Relaxed structures from a DFT study of PCl3 adsorbed on bare α-Al2O3(0001)

They can include metastable forms and reference structures, such as a clean host or a free molecule. Learned potentials proposed many of the starting structures, and made any amorphous part.

A slab (Al56Cl3O84P), relaxed in r2SCAN+rVV10 with the first 35 atoms held:
144
Lattice="12.5758 0 0 -6.2879 10.891 0 0 0 28" pbc="T T F"
Al 0.001 0 5
Al 8.085 1.556 5
Al 3.594 3.112 5
Al -0.897 4.668 5
Al 7.187 6.224 5
Al 2.696 7.78 5
Al -1.796 9.335 5
O 11.002 0.59 5.137
O 1.299 1.069 5.137
O 3.871 1.453 5.137
O 6.511 2.146 5.137
O 9.383 2.625 5.137
O -0.621 3.009 5.137
O 2.019 3.702 5.137
O 4.892 4.181 5.137
O 7.464 4.565 5.137
O -2.472 5.258 5.137
O 0.401 5.737 5.137
O 2.972 6.121 5.137
O 5.612 6.814 5.137
O -4.091 7.293 5.137
O -1.519 7.677 5.137
O 1.121 8.369 5.137
O 3.994 8.848 5.137
O 6.565 9.233 5.137
O -3.37 9.925 5.137
O -0.498 10.404 5.137
O 2.074 10.789 5.137
Al 5.391 1.038 6.002
Al 0.899 2.594 6.002
Al 8.984 4.149 6.002
Al 4.492 5.705 6.002
Al 0.001 7.261 6.002
Al -4.49 8.817 6.002
Al 3.594 10.373 6.002
Al 2.695 0.52 6.284
Al 10.781 2.075 6.284
Al 6.289 3.631 6.284
Al 1.797 5.186 6.284
Al -2.694 6.742 6.284
Al 5.391 8.299 6.284
Al 0.899 9.854 6.284
O 4.278 0.061 7.282
O 6.792 0.561 7.283
O 9.593 0.934 7.282
O -0.216 1.618 7.279
O 2.301 2.116 7.279
O 5.102 2.491 7.282
O 7.869 3.174 7.283
O 10.381 3.674 7.279
O 0.612 4.047 7.28
O 3.382 4.732 7.279
O 5.894 5.229 7.282
O 8.695 5.602 7.282
O -1.113 6.285 7.282
O 1.403 6.785 7.283
O 4.205 7.158 7.283
O 6.972 7.84 7.282
O -3.088 8.339 7.283
O -0.287 8.713 7.283
O 2.481 9.397 7.282
O 4.996 9.896 7.282
O -4.778 10.265 7.279
Al 0.005 0.003 8.174
Al 8.086 1.557 8.178
Al 3.59 3.114 8.173
Al -0.898 4.664 8.175
Al 7.187 6.223 8.178
Al 2.696 7.78 8.178
Al -1.796 9.335 8.178
Al 5.389 1.039 8.58
Al 0.899 2.594 8.6
Al 8.983 4.15 8.582
Al 4.492 5.705 8.581
Al 0.001 7.259 8.582
Al -4.491 8.816 8.58
Al 3.596 10.374 8.581
O 8.376 0.104 9.48
O 11.174 0.477 9.479
O 1.113 0.963 9.462
O 3.884 1.659 9.478
O 6.681 2.032 9.482
O 9.198 2.535 9.482
O -0.62 3.223 9.464
O 2.204 3.595 9.463
O 4.709 4.092 9.482
O 7.476 4.772 9.481
O -2.303 5.144 9.482
O 0.216 5.645 9.479
O 2.987 6.326 9.483
O 5.784 6.699 9.482
O 8.3 7.201 9.482
O -1.506 7.883 9.481
O 1.293 8.254 9.481
O 3.809 8.757 9.481
O 6.58 9.435 9.482
O -3.2 9.81 9.482
O -0.683 10.314 9.482
Al 2.686 0.526 10.471
Al 10.792 2.079 10.475
Al 6.286 3.631 10.479
Al 1.794 5.175 10.475
Al -2.692 6.74 10.478
Al 5.391 8.301 10.478
Al 0.9 9.854 10.477
Al 0.005 0.013 10.755
Al 8.089 1.557 10.76
Al 3.582 3.111 10.752
Al -0.891 4.659 10.755
Al 7.187 6.223 10.761
Al 2.695 7.777 10.76
Al -1.798 9.338 10.761
O 6.967 0.448 11.623
O 9.609 1.143 11.624
O -0.39 1.535 11.611
O 2.458 2.006 11.602
O 5.105 2.698 11.624
O 7.684 3.08 11.625
O -2.013 3.559 11.631
O 0.626 4.239 11.611
O 3.19 4.631 11.631
O 6.067 5.115 11.626
O 8.707 5.809 11.626
O -1.296 6.186 11.623
O 1.576 6.667 11.625
O 4.216 7.366 11.624
O 6.786 7.747 11.625
O -2.914 8.226 11.624
O -0.277 8.92 11.623
O 2.296 9.303 11.623
O 5.174 9.789 11.623
O -4.768 10.481 11.628
O -2.201 10.862 11.625
Al 5.389 1.038 11.732
Al 8.986 4.149 11.739
Al 4.489 5.704 11.732
Al 0 7.259 11.739
Al -4.491 8.819 11.727
Al 3.596 10.373 11.739
Al 0.896 2.595 11.953
P 1.204 2.447 14.428
Cl 3.019 3.092 15.016
Cl 1.113 0.558 15.123
Cl -0.077 3.454 15.624

A slab (Al56Cl3O84P), relaxed in r2SCAN+rVV10 with the first 35 atoms held:
144
Lattice="12.5758 0 0 -6.2879 10.891 0 0 0 28" pbc="T T F"
Al 0.001 0 5
Al 8.085 1.556 5
Al 3.594 3.112 5
Al -0.897 4.668 5
Al 7.187 6.224 5
Al 2.696 7.78 5
Al -1.796 9.335 5
O 11.002 0.59 5.137
O 1.299 1.069 5.137
O 3.871 1.453 5.137
O 6.511 2.146 5.137
O 9.383 2.625 5.137
O -0.621 3.009 5.137
O 2.019 3.702 5.137
O 4.892 4.181 5.137
O 7.464 4.565 5.137
O -2.472 5.258 5.137
O 0.401 5.737 5.137
O 2.972 6.121 5.137
O 5.612 6.814 5.137
O -4.091 7.293 5.137
O -1.519 7.677 5.137
O 1.121 8.369 5.137
O 3.994 8.848 5.137
O 6.565 9.233 5.137
O -3.37 9.925 5.137
O -0.498 10.404 5.137
O 2.074 10.789 5.137
Al 5.391 1.038 6.002
Al 0.899 2.594 6.002
Al 8.984 4.149 6.002
Al 4.492 5.705 6.002
Al 0.001 7.261 6.002
Al -4.49 8.817 6.002
Al 3.594 10.373 6.002
Al 2.695 0.52 6.284
Al 10.781 2.075 6.284
Al 6.289 3.631 6.284
Al 1.797 5.186 6.284
Al -2.694 6.742 6.284
Al 5.391 8.299 6.284
Al 0.899 9.854 6.283
O 4.277 0.061 7.282
O 6.792 0.561 7.282
O 9.593 0.934 7.282
O -0.216 1.618 7.279
O 2.301 2.116 7.279
O 5.102 2.491 7.282
O 7.869 3.174 7.283
O 10.381 3.674 7.279
O 0.612 4.047 7.279
O 3.382 4.732 7.279
O 5.895 5.229 7.282
O 8.695 5.602 7.282
O -1.113 6.285 7.282
O 1.403 6.785 7.282
O 4.205 7.158 7.283
O 6.972 7.84 7.282
O -3.088 8.339 7.283
O -0.287 8.713 7.283
O 2.48 9.397 7.282
O 4.996 9.896 7.282
O -4.778 10.265 7.279
Al 0.005 0.003 8.174
Al 8.085 1.557 8.178
Al 3.59 3.114 8.174
Al -0.898 4.664 8.174
Al 7.187 6.224 8.178
Al 2.696 7.78 8.178
Al -1.796 9.335 8.178
Al 5.389 1.039 8.581
Al 0.899 2.593 8.599
Al 8.983 4.15 8.581
Al 4.493 5.705 8.581
Al 0.001 7.259 8.581
Al -4.491 8.817 8.581
Al 3.596 10.374 8.581
O 8.376 0.104 9.481
O 11.174 0.476 9.478
O 1.114 0.963 9.463
O 3.884 1.659 9.478
O 6.682 2.031 9.481
O 9.198 2.535 9.482
O -0.621 3.223 9.463
O 2.204 3.595 9.463
O 4.709 4.092 9.482
O 7.477 4.771 9.481
O -2.304 5.144 9.482
O 0.216 5.645 9.478
O 2.987 6.326 9.482
O 5.784 6.699 9.482
O 8.3 7.201 9.481
O -1.506 7.883 9.481
O 1.293 8.254 9.481
O 3.809 8.757 9.481
O 6.58 9.436 9.482
O -3.2 9.81 9.482
O -0.683 10.313 9.481
Al 2.687 0.527 10.474
Al 10.792 2.078 10.474
Al 6.286 3.631 10.478
Al 1.795 5.175 10.473
Al -2.692 6.74 10.478
Al 5.392 8.301 10.478
Al 0.899 9.854 10.477
Al 0.005 0.011 10.754
Al 8.088 1.557 10.76
Al 3.582 3.111 10.754
Al -0.891 4.659 10.753
Al 7.187 6.224 10.761
Al 2.695 7.777 10.76
Al -1.798 9.338 10.76
O 6.966 0.448 11.623
O 9.609 1.143 11.624
O -0.39 1.534 11.609
O 2.46 2.006 11.608
O 5.107 2.698 11.623
O 7.684 3.08 11.624
O -2.011 3.558 11.63
O 0.627 4.239 11.607
O 3.19 4.632 11.63
O 6.068 5.115 11.625
O 8.707 5.809 11.625
O -1.296 6.185 11.623
O 1.576 6.666 11.624
O 4.216 7.366 11.624
O 6.787 7.748 11.625
O -2.915 8.226 11.624
O -0.277 8.92 11.623
O 2.296 9.303 11.623
O 5.174 9.788 11.623
O -4.769 10.481 11.63
O -2.2 10.862 11.624
Al 5.389 1.039 11.736
Al 8.986 4.148 11.732
Al 4.49 5.704 11.73
Al 0 7.259 11.736
Al -4.491 8.819 11.733
Al 3.596 10.373 11.737
Al 0.899 2.593 11.945
P 0.933 2.658 14.436
Cl 2.618 3.444 15.212
Cl 0.77 0.867 15.348
Cl -0.54 3.759 15.262

A slab (Al56Cl3O84P), relaxed in r2SCAN+rVV10 with the first 35 atoms held:
144
Lattice="12.5758 0 0 -6.2879 10.891 0 0 0 28" pbc="T T F"
Al 0.001 0 5
Al 8.085 1.556 5
Al 3.594 3.112 5
Al -0.897 4.668 5
Al 7.187 6.224 5
Al 2.696 7.78 5
Al -1.796 9.335 5
O 11.002 0.59 5.137
O 1.299 1.069 5.137
O 3.871 1.453 5.137
O 6.511 2.146 5.137
O 9.383 2.625 5.137
O -0.621 3.009 5.137
O 2.019 3.702 5.137
O 4.892 4.181 5.137
O 7.464 4.565 5.137
O -2.472 5.258 5.137
O 0.401 5.737 5.137
O 2.972 6.121 5.137
O 5.612 6.814 5.137
O -4.091 7.293 5.137
O -1.519 7.677 5.137
O 1.121 8.369 5.137
O 3.994 8.848 5.137
O 6.565 9.233 5.137
O -3.37 9.925 5.137
O -0.498 10.404 5.137
O 2.074 10.789 5.137
Al 5.391 1.038 6.002
Al 0.899 2.594 6.002
Al 8.984 4.149 6.002
Al 4.492 5.705 6.002
Al 0.001 7.261 6.002
Al -4.49 8.817 6.002
Al 3.594 10.373 6.002
Al 2.695 0.52 6.284
Al 10.781 2.075 6.284
Al 6.289 3.631 6.284
Al 1.797 5.186 6.284
Al -2.694 6.742 6.284
Al 5.391 8.299 6.284
Al 0.899 9.854 6.283
O 4.277 0.061 7.282
O 6.792 0.561 7.282
O 9.593 0.934 7.282
O -0.216 1.618 7.28
O 2.302 2.116 7.279
O 5.102 2.491 7.282
O 7.869 3.174 7.283
O 10.381 3.674 7.279
O 0.612 4.047 7.279
O 3.382 4.732 7.279
O 5.895 5.229 7.282
O 8.695 5.602 7.282
O -1.113 6.285 7.282
O 1.403 6.785 7.282
O 4.205 7.158 7.283
O 6.972 7.84 7.282
O -3.088 8.339 7.283
O -0.287 8.713 7.283
O 2.48 9.397 7.282
O 4.996 9.896 7.282
O -4.777 10.265 7.279
Al 0.005 0.002 8.175
Al 8.085 1.556 8.178
Al 3.59 3.114 8.174
Al -0.897 4.664 8.173
Al 7.187 6.224 8.178
Al 2.696 7.78 8.178
Al -1.796 9.335 8.178
Al 5.389 1.039 8.581
Al 0.899 2.593 8.6
Al 8.983 4.15 8.581
Al 4.493 5.705 8.58
Al 0.001 7.26 8.58
Al -4.491 8.817 8.582
Al 3.596 10.374 8.581
O 8.376 0.104 9.481
O 11.174 0.477 9.479
O 1.114 0.963 9.464
O 3.883 1.659 9.479
O 6.682 2.031 9.481
O 9.199 2.535 9.483
O -0.621 3.223 9.463
O 2.205 3.595 9.462
O 4.709 4.092 9.482
O 7.477 4.771 9.482
O -2.303 5.144 9.482
O 0.216 5.646 9.477
O 2.987 6.326 9.482
O 5.785 6.699 9.482
O 8.3 7.2 9.481
O -1.505 7.882 9.482
O 1.293 8.254 9.482
O 3.809 8.757 9.48
O 6.579 9.436 9.482
O -3.199 9.81 9.482
O -0.683 10.313 9.481
Al 2.687 0.527 10.475
Al 10.793 2.078 10.474
Al 6.286 3.63 10.478
Al 1.796 5.175 10.47
Al -2.692 6.74 10.478
Al 5.392 8.301 10.478
Al 0.899 9.855 10.477
Al 0.006 0.011 10.755
Al 8.088 1.557 10.76
Al 3.582 3.11 10.754
Al -0.891 4.659 10.752
Al 7.188 6.224 10.761
Al 2.695 7.777 10.76
Al -1.798 9.338 10.76
O 6.966 0.449 11.623
O 9.609 1.143 11.624
O -0.39 1.534 11.611
O 2.46 2.006 11.61
O 5.107 2.698 11.623
O 7.684 3.08 11.624
O -2.011 3.558 11.631
O 0.629 4.238 11.602
O 3.19 4.632 11.629
O 6.068 5.115 11.625
O 8.708 5.808 11.626
O -1.295 6.184 11.623
O 1.576 6.665 11.624
O 4.216 7.365 11.624
O 6.787 7.748 11.625
O -2.914 8.226 11.625
O -0.277 8.921 11.623
O 2.296 9.303 11.623
O 5.174 9.788 11.622
O -4.769 10.48 11.63
O -2.2 10.862 11.624
Al 5.389 1.039 11.738
Al 8.986 4.148 11.731
Al 4.491 5.704 11.73
Al 0.001 7.26 11.732
Al -4.491 8.819 11.738
Al 3.596 10.373 11.739
Al 0.899 2.591 11.949
P 0.876 2.894 14.429
Cl -0.548 4.18 15.04
Cl 2.583 3.685 15.15
Cl 0.58 1.262 15.581
